Relaxed structures from a DFT study of these cases:
- phenylphosphonic acid adsorbed on bare W(110)
- the reaction PhPO3H2 → C6H6O3P* + H* (by O-H scission; PhPO3H2 = phenylphosphonic acid) on bare W(110)
- the reaction PhPO3H2 → C6H6O3P* + H* (by C-H scission; PhPO3H2 = phenylphosphonic acid) on bare W(110)

They can include metastable forms and reference structures, such as a clean host or a free molecule. Learned potentials proposed many of the starting structures, and made any amorphous part.

A slab (C6H7O3PW64), relaxed in r2SCAN+rVV10 with the first 32 atoms held:
81
Lattice="10.9511 0 0 -3.6504 10.3248 0 0 0 27.5" pbc="T T F"
W 0.913 1.291 6
W 3.65 1.291 6
W 6.388 1.291 6
W 9.126 1.291 6
W 0 3.872 6
W 2.738 3.872 6
W 5.476 3.872 6
W 8.213 3.872 6
W -0.913 6.453 6
W 1.825 6.453 6
W 4.563 6.453 6
W 7.301 6.453 6
W -1.825 9.034 6
W 0.913 9.034 6
W 3.65 9.034 6
W 6.388 9.034 6
W 0 0 8.235
W 2.738 0 8.235
W 5.476 0 8.235
W 8.213 0 8.235
W -0.913 2.581 8.235
W 1.825 2.581 8.235
W 4.563 2.581 8.235
W 7.301 2.581 8.235
W -1.825 5.162 8.235
W 0.913 5.162 8.235
W 3.65 5.162 8.235
W 6.388 5.162 8.235
W -2.738 7.744 8.235
W 0 7.744 8.235
W 2.738 7.744 8.235
W 5.476 7.744 8.235
W 0.903 1.289 10.469
W 3.639 1.285 10.482
W 6.381 1.298 10.463
W 9.114 1.298 10.484
W 0.013 3.859 10.481
W 2.751 3.859 10.495
W 5.486 3.879 10.472
W 8.219 3.881 10.454
W 1.833 6.448 10.477
W -0.913 6.454 10.478
W 4.559 6.462 10.469
W 7.299 6.459 10.484
W -1.832 9.035 10.482
W 0.903 9.027 10.454
W 3.641 9.043 10.482
W 6.384 9.035 10.475
W 10.932 0 12.635
W 10.036 2.577 12.621
W -1.822 5.163 12.626
W 0.893 5.185 12.617
W 6.403 5.185 12.608
W -0.002 7.742 12.625
W 2.736 7.746 12.63
W 8.206 7.748 12.649
W 5.466 7.76 12.644
W -0.936 10.314 12.613
W 4.545 2.603 12.707
W 7.303 2.591 12.726
W 3.634 5.195 12.683
W 1.82 10.31 12.713
W 4.59 10.299 12.654
W 1.791 2.6 12.768
C 7.012 0.819 14.617
C 4.549 1.006 14.723
C 6.008 3.071 14.785
C 5.721 0.173 14.867
H 7.887 0.199 14.902
C 7.186 2.248 14.887
C 4.661 2.478 14.88
O 1.965 2.75 14.92
O 3.601 4.871 15.023
H 3.603 0.576 15.064
H 6.095 4.102 15.129
P 3.27 3.336 15.41
H 2.021 9.585 15.447
H 8.039 2.593 15.457
H 3.095 5.55 15.494
O 3.103 3.519 16.993
H 2.362 3.002 17.329

A slab (C6H7O3PW64), relaxed in r2SCAN+rVV10 with the first 32 atoms held:
81
Lattice="10.9511 0 0 -3.6504 10.3248 0 0 0 27.5" pbc="T T F"
W 0.913 1.291 6
W 3.65 1.291 6
W 6.388 1.291 6
W 9.126 1.291 6
W 0 3.872 6
W 2.738 3.872 6
W 5.476 3.872 6
W 8.213 3.872 6
W -0.913 6.453 6
W 1.825 6.453 6
W 4.563 6.453 6
W 7.301 6.453 6
W -1.825 9.034 6
W 0.913 9.034 6
W 3.65 9.034 6
W 6.388 9.034 6
W 0 0 8.235
W 2.738 0 8.235
W 5.476 0 8.235
W 8.213 0 8.235
W -0.913 2.581 8.235
W 1.825 2.581 8.235
W 4.563 2.581 8.235
W 7.301 2.581 8.235
W -1.825 5.162 8.235
W 0.913 5.162 8.235
W 3.65 5.162 8.235
W 6.388 5.162 8.235
W -2.738 7.744 8.235
W 0 7.744 8.235
W 2.738 7.744 8.235
W 5.476 7.744 8.235
W 0.922 1.292 10.463
W 3.66 1.285 10.48
W 6.399 1.287 10.465
W 9.122 1.311 10.466
W 0.006 3.871 10.487
W 2.741 3.869 10.475
W 5.49 3.861 10.485
W 8.22 3.882 10.461
W 1.83 6.446 10.479
W 4.567 6.446 10.472
W -0.913 6.451 10.48
W 7.283 6.464 10.485
W -1.825 9.034 10.471
W 0.909 9.022 10.455
W 3.654 9.021 10.49
W 6.371 9.038 10.489
W 0.047 0.017 12.606
W -0.896 2.591 12.614
W 1.84 2.57 12.647
W 3.654 5.144 12.627
W 0.918 5.156 12.648
W 6.385 5.158 12.62
W 9.121 5.167 12.628
W 0.001 7.737 12.616
W 2.738 7.721 12.619
W -2.717 7.764 12.635
W -0.918 10.315 12.643
W 4.531 2.593 12.654
W 7.313 2.571 12.744
W 1.804 10.31 12.698
W 4.616 10.319 12.726
W 5.512 7.714 12.814
C 5.717 1.697 14.624
C 3.012 9.739 14.705
C 8.166 1.435 14.836
C 5.507 0.268 14.857
H 4.852 2.33 14.909
C 7.019 2.303 14.906
O 5.446 7.838 14.915
C 4.382 10.298 14.882
H 2.892 8.705 15.048
H 7.571 9.501 14.962
H 9.116 1.833 15.189
H 0.996 10.252 15.418
H 7.076 3.222 15.475
P 5.516 9.194 15.602
O 6.976 9.765 15.722
O 5.08 9.023 17.117
H 5.618 8.392 17.61

A slab (C6H7O3PW64), relaxed in r2SCAN+rVV10 with the first 32 atoms held:
81
Lattice="10.9511 0 0 -3.6504 10.3248 0 0 0 27.5" pbc="T T F"
W 0.913 1.291 6
W 3.65 1.291 6
W 6.388 1.291 6
W 9.126 1.291 6
W 0 3.872 6
W 2.738 3.872 6
W 5.476 3.872 6
W 8.213 3.872 6
W -0.913 6.453 6
W 1.825 6.453 6
W 4.563 6.453 6
W 7.301 6.453 6
W -1.825 9.034 6
W 0.913 9.034 6
W 3.65 9.034 6
W 6.388 9.034 6
W 0 0 8.235
W 2.738 0 8.235
W 5.476 0 8.235
W 8.213 0 8.235
W -0.913 2.581 8.235
W 1.825 2.581 8.235
W 4.563 2.581 8.235
W 7.301 2.581 8.235
W -1.825 5.162 8.235
W 0.913 5.162 8.235
W 3.65 5.162 8.235
W 6.388 5.162 8.235
W -2.738 7.744 8.235
W 0 7.744 8.235
W 2.738 7.744 8.235
W 5.476 7.744 8.235
W 0.896 1.295 10.485
W 3.638 1.295 10.467
W 6.384 1.292 10.479
W 9.122 1.287 10.469
W -0.005 3.866 10.471
W 2.726 3.872 10.469
W 5.48 3.872 10.454
W 8.224 3.864 10.489
W -0.899 6.446 10.486
W 7.31 6.446 10.475
W 1.833 6.458 10.472
W 4.555 6.466 10.486
W -1.824 9.034 10.457
W 0.924 9.028 10.489
W 3.656 9.039 10.48
W 6.39 9.033 10.48
W 5.473 0.018 12.629
W 4.564 2.593 12.627
W 7.266 2.572 12.616
W 3.701 5.159 12.582
W 6.394 5.155 12.64
W 8.21 7.745 12.634
W -0.033 7.787 12.599
W -0.924 10.324 12.63
W 4.559 10.323 12.631
W 7.292 10.286 12.612
W 1.837 2.573 12.687
W -1.825 5.179 12.699
W 0.961 5.174 12.713
W 5.465 7.743 12.652
W 10.004 2.565 12.781
W 2.728 7.743 12.77
C 1.473 3.684 14.769
C -1.342 4.189 14.82
C -0.418 5.314 14.79
O 2.177 7.628 14.848
C 0.538 2.586 14.876
C 1.016 5.073 14.905
C -0.871 2.829 14.985
H 4.181 5.913 15.027
H 2.487 3.499 15.108
H 8.608 4.384 15.196
H -0.785 6.263 15.166
H 0.91 1.642 15.254
H 9.466 2.122 15.523
P 2.103 6.286 15.556
O 3.529 5.637 15.727
O 1.593 6.549 17.033
H 1.963 7.351 17.423

A slab (C6H7O3PW64), relaxed in r2SCAN+rVV10 with the first 32 atoms held:
81
Lattice="10.9511 0 0 -3.6504 10.3248 0 0 0 27.5" pbc="T T F"
W 0.913 1.291 6
W 3.65 1.291 6
W 6.388 1.291 6
W 9.126 1.291 6
W 0 3.872 6
W 2.738 3.872 6
W 5.476 3.872 6
W 8.213 3.872 6
W -0.913 6.453 6
W 1.825 6.453 6
W 4.563 6.453 6
W 7.301 6.453 6
W -1.825 9.034 6
W 0.913 9.034 6
W 3.65 9.034 6
W 6.388 9.034 6
W 0 0 8.235
W 2.738 0 8.235
W 5.476 0 8.235
W 8.213 0 8.235
W -0.913 2.581 8.235
W 1.825 2.581 8.235
W 4.563 2.581 8.235
W 7.301 2.581 8.235
W -1.825 5.162 8.235
W 0.913 5.162 8.235
W 3.65 5.162 8.235
W 6.388 5.162 8.235
W -2.738 7.744 8.235
W 0 7.744 8.235
W 2.738 7.744 8.235
W 5.476 7.744 8.235
W 0.9 1.296 10.488
W 3.65 1.29 10.475
W 6.38 1.295 10.487
W 9.117 1.284 10.466
W -0.015 3.87 10.466
W 2.731 3.874 10.483
W 5.464 3.876 10.468
W 8.217 3.855 10.471
W 7.315 6.444 10.469
W -0.901 6.457 10.465
W 1.834 6.462 10.479
W 4.557 6.461 10.477
W -1.826 9.04 10.47
W 0.919 9.034 10.494
W 3.644 9.041 10.487
W 6.385 9.038 10.473
W 0.001 0.006 12.642
W 2.732 0.008 12.645
W 8.211 0.01 12.632
W 4.543 2.609 12.65
W 7.281 2.594 12.621
W 6.365 5.191 12.62
W -0.029 7.742 12.641
W 5.504 7.775 12.613
W 8.196 7.773 12.623
W 1.859 2.559 12.653
W 10.029 2.577 12.749
W 0.88 5.147 12.657
W 3.703 5.188 12.662
W 2.711 7.75 12.702
W 1.822 10.313 12.657
W 9.076 5.191 12.758
O 3.185 6.44 14.504
C 0.681 3.468 14.571
C -0.327 5.755 14.686
C 0.871 4.922 14.828
H 1.548 2.841 14.871
C -0.606 2.854 14.905
C 9.197 3.714 14.889
C -1.654 5.163 14.915
H -0.239 6.793 15.028
H 3.752 3.963 15.236
H 8.259 3.3 15.252
H -0.631 1.934 15.475
P 2.351 5.56 15.46
H 8.574 5.72 15.497
O 3.268 4.399 15.984
O 2.001 6.44 16.722
H 2.647 7.136 16.896

A slab (C6H7O3PW64), relaxed in r2SCAN+rVV10 with the first 32 atoms held:
81
Lattice="10.9511 0 0 -3.6504 10.3248 0 0 0 27.5" pbc="T T F"
W 0.913 1.291 6
W 3.65 1.291 6
W 6.388 1.291 6
W 9.126 1.291 6
W 0 3.872 6
W 2.738 3.872 6
W 5.476 3.872 6
W 8.213 3.872 6
W -0.913 6.453 6
W 1.825 6.453 6
W 4.563 6.453 6
W 7.301 6.453 6
W -1.825 9.034 6
W 0.913 9.034 6
W 3.65 9.034 6
W 6.388 9.034 6
W 0 0 8.235
W 2.738 0 8.235
W 5.476 0 8.235
W 8.213 0 8.235
W -0.913 2.581 8.235
W 1.825 2.581 8.235
W 4.563 2.581 8.235
W 7.301 2.581 8.235
W -1.825 5.162 8.235
W 0.913 5.162 8.235
W 3.65 5.162 8.235
W 6.388 5.162 8.235
W -2.738 7.744 8.235
W 0 7.744 8.235
W 2.738 7.744 8.235
W 5.476 7.744 8.235
W 0.923 1.277 10.472
W 3.661 1.297 10.452
W 6.395 1.29 10.479
W 9.13 1.289 10.47
W 0.003 3.86 10.469
W 2.721 3.882 10.485
W 5.476 3.871 10.476
W 8.216 3.866 10.481
W -0.915 6.436 10.48
W 7.297 6.441 10.451
W 1.811 6.461 10.513
W 4.548 6.468 10.481
W -1.818 9.027 10.456
W 0.93 9.039 10.478
W 3.662 9.039 10.462
W 6.401 9.026 10.484
W 5.497 0 12.615
W 10.93 0.032 12.646
W -0.908 2.574 12.631
W 1.819 2.561 12.634
W 4.594 2.564 12.616
W 7.315 2.574 12.645
W 9.119 5.146 12.614
W 3.698 5.153 12.628
W 6.391 5.158 12.621
W 5.471 7.743 12.616
W 4.581 10.319 12.628
W 2.748 0.012 12.709
W 0.007 7.736 12.694
W 8.206 7.734 12.713
W 0.908 5.145 12.802
W 2.768 7.737 12.807
H 2.404 4.09 13.634
C -2.442 9.519 14.613
C -1.444 7.265 14.776
C 0.016 9.312 14.757
O 0.948 5.432 14.906
O 2.552 7.53 14.865
C -0.097 7.849 14.853
C -2.621 8.087 14.871
H -3.312 10.141 14.903
C -1.148 10.152 14.874
H -1.525 6.232 15.117
H 0.969 9.733 15.09
H 2.552 0.754 15.431
P 1.254 6.857 15.354
H 7.477 7.743 15.441
O 1.401 6.759 16.938
H 2.076 7.357 17.276

A slab (C6H7O3PW64), relaxed in r2SCAN+rVV10 with the first 32 atoms held:
81
Lattice="10.9511 0 0 -3.6504 10.3248 0 0 0 27.5" pbc="T T F"
W 0.913 1.291 6
W 3.65 1.291 6
W 6.388 1.291 6
W 9.126 1.291 6
W 0 3.872 6
W 2.738 3.872 6
W 5.476 3.872 6
W 8.213 3.872 6
W -0.913 6.453 6
W 1.825 6.453 6
W 4.563 6.453 6
W 7.301 6.453 6
W -1.825 9.034 6
W 0.913 9.034 6
W 3.65 9.034 6
W 6.388 9.034 6
W 0 0 8.235
W 2.738 0 8.235
W 5.476 0 8.235
W 8.213 0 8.235
W -0.913 2.581 8.235
W 1.825 2.581 8.235
W 4.563 2.581 8.235
W 7.301 2.581 8.235
W -1.825 5.162 8.235
W 0.913 5.162 8.235
W 3.65 5.162 8.235
W 6.388 5.162 8.235
W -2.738 7.744 8.235
W 0 7.744 8.235
W 2.738 7.744 8.235
W 5.476 7.744 8.235
W 0.928 1.28 10.495
W 3.659 1.299 10.475
W 6.393 1.301 10.454
W 9.135 1.282 10.478
W 0.011 3.866 10.478
W 2.734 3.881 10.471
W 5.472 3.878 10.483
W 8.213 3.872 10.479
W -0.921 6.445 10.455
W 1.815 6.462 10.483
W 4.56 6.455 10.475
W 7.293 6.453 10.484
W -1.831 9.023 10.475
W 0.905 9.04 10.462
W 3.639 9.04 10.483
W 6.379 9.034 10.471
W 8.213 -0.001 12.627
W 4.57 2.602 12.612
W 7.302 2.582 12.625
W 10.013 2.599 12.62
W -1.824 5.16 12.625
W 0.914 5.163 12.627
W 3.642 5.179 12.643
W 6.379 5.168 12.649
W 5.458 7.745 12.643
W 8.196 7.73 12.612
W 2.718 0.014 12.713
W 5.481 0.009 12.72
W 10.919 0.016 12.708
W 1.798 2.606 12.707
W -0.006 7.736 12.719
W 2.768 7.722 12.656
C 1.548 8.581 14.617
C 4.196 0.511 14.752
C -0.911 8.777 14.75
C 0.257 7.94 14.875
H 2.422 7.962 14.906
C 1.723 10.012 14.876
C -0.811 10.251 14.867
O 0.248 0.17 14.991
O 1.748 2.289 14.992
H 4.287 1.543 15.099
H -1.854 8.348 15.097
H 6.218 0.035 15.457
H 0.209 7.027 15.456
H 10.431 0.136 15.579
H 1.528 3.026 15.58
P 1.585 0.815 15.684
O 1.398 0.947 17.129

A slab (C6H7O3PW64), relaxed in r2SCAN+rVV10 with the first 32 atoms held:
81
Lattice="10.9511 0 0 -3.6504 10.3248 0 0 0 27.5" pbc="T T F"
W 0.913 1.291 6
W 3.65 1.291 6
W 6.388 1.291 6
W 9.126 1.291 6
W 0 3.872 6
W 2.738 3.872 6
W 5.476 3.872 6
W 8.213 3.872 6
W -0.913 6.453 6
W 1.825 6.453 6
W 4.563 6.453 6
W 7.301 6.453 6
W -1.825 9.034 6
W 0.913 9.034 6
W 3.65 9.034 6
W 6.388 9.034 6
W 0 0 8.235
W 2.738 0 8.235
W 5.476 0 8.235
W 8.213 0 8.235
W -0.913 2.581 8.235
W 1.825 2.581 8.235
W 4.563 2.581 8.235
W 7.301 2.581 8.235
W -1.825 5.162 8.235
W 0.913 5.162 8.235
W 3.65 5.162 8.235
W 6.388 5.162 8.235
W -2.738 7.744 8.235
W 0 7.744 8.235
W 2.738 7.744 8.235
W 5.476 7.744 8.235
W 0.9 1.285 10.46
W 3.633 1.283 10.477
W 6.38 1.295 10.46
W 9.112 1.297 10.485
W 0.019 3.854 10.482
W 2.753 3.86 10.506
W 5.479 3.89 10.476
W 8.219 3.882 10.452
W 1.845 6.441 10.49
W -0.91 6.453 10.479
W 4.566 6.466 10.461
W 7.3 6.461 10.478
W -1.832 9.033 10.479
W 0.902 9.026 10.454
W 3.64 9.044 10.481
W 6.384 9.036 10.472
W 10.933 0.003 12.627
W -0.908 2.579 12.618
W 0.892 5.171 12.637
W 6.395 5.182 12.614
W 9.123 5.165 12.617
W 2.76 7.743 12.63
W 8.21 7.745 12.643
W -0.019 7.754 12.633
W 5.466 7.751 12.63
W -0.933 10.317 12.608
W 5.465 0.002 12.719
W 4.551 2.596 12.689
W 7.31 2.59 12.716
W 4.586 10.299 12.653
W 1.79 2.595 12.796
W 3.663 5.182 12.782
H 1.271 6.847 13.723
C 7.001 0.852 14.623
C 4.542 1.066 14.77
C 6.003 3.112 14.755
O 3.475 4.949 14.843
C 5.703 0.224 14.881
H 7.87 0.232 14.92
C 7.179 2.285 14.874
C 4.654 2.531 14.855
O 1.989 2.815 14.85
H 3.591 0.648 15.105
H 6.09 4.148 15.09
P 3.283 3.5 15.325
H 8.028 2.633 15.45
H 1.999 9.624 15.442
O 3.228 3.543 16.914
H 2.496 4.065 17.264

A slab (C6H7O3PW64), relaxed in r2SCAN+rVV10 with the first 32 atoms held:
81
Lattice="10.9511 0 0 -3.6504 10.3248 0 0 0 27.5" pbc="T T F"
W 0.913 1.291 6
W 3.65 1.291 6
W 6.388 1.291 6
W 9.126 1.291 6
W 0 3.872 6
W 2.738 3.872 6
W 5.476 3.872 6
W 8.213 3.872 6
W -0.913 6.453 6
W 1.825 6.453 6
W 4.563 6.453 6
W 7.301 6.453 6
W -1.825 9.034 6
W 0.913 9.034 6
W 3.65 9.034 6
W 6.388 9.034 6
W 0 0 8.235
W 2.738 0 8.235
W 5.476 0 8.235
W 8.213 0 8.235
W -0.913 2.581 8.235
W 1.825 2.581 8.235
W 4.563 2.581 8.235
W 7.301 2.581 8.235
W -1.825 5.162 8.235
W 0.913 5.162 8.235
W 3.65 5.162 8.235
W 6.388 5.162 8.235
W -2.738 7.744 8.235
W 0 7.744 8.235
W 2.738 7.744 8.235
W 5.476 7.744 8.235
W 8.226 3.885 10.447
W 0.906 9.017 10.449
W 0.923 1.29 10.474
W 3.662 1.287 10.495
W 6.384 1.295 10.465
W 9.133 1.303 10.466
W 0.009 3.87 10.481
W 2.743 3.864 10.483
W 5.487 3.863 10.486
W 1.829 6.446 10.479
W 4.567 6.442 10.469
W -0.911 6.452 10.479
W 7.283 6.464 10.484
W -1.833 9.038 10.474
W 3.655 9.018 10.475
W 6.375 9.041 10.495
W -0.89 2.599 12.608
W 3.654 5.15 12.642
W -1.826 5.167 12.618
W 0.923 5.151 12.649
W 6.378 5.151 12.619
W -2.707 7.737 12.615
W 0.003 7.743 12.62
W 2.737 7.713 12.611
W -0.898 10.304 12.647
W 1.83 2.589 12.663
W 7.318 2.573 12.689
W -3.621 10.318 12.68
W 1.848 10.288 12.666
W 4.597 10.316 12.697
W 4.539 2.627 12.79
W 5.503 7.721 12.782
H 3.046 1.652 13.788
C 5.703 1.806 14.378
C 5.511 0.395 14.781
C 8.15 1.574 14.811
C 6.974 2.408 14.819
C 3.017 9.855 14.768
C 8.027 0.106 14.88
O 5.537 7.966 14.925
O 6.998 10.21 15.03
H 9.08 1.997 15.193
H 2.9 8.84 15.157
H 4.625 0.101 15.334
H 6.989 3.355 15.344
P 5.652 9.396 15.408
H -3.166 9.986 15.549
O 5.87 9.302 16.992
H 5.635 8.43 17.33
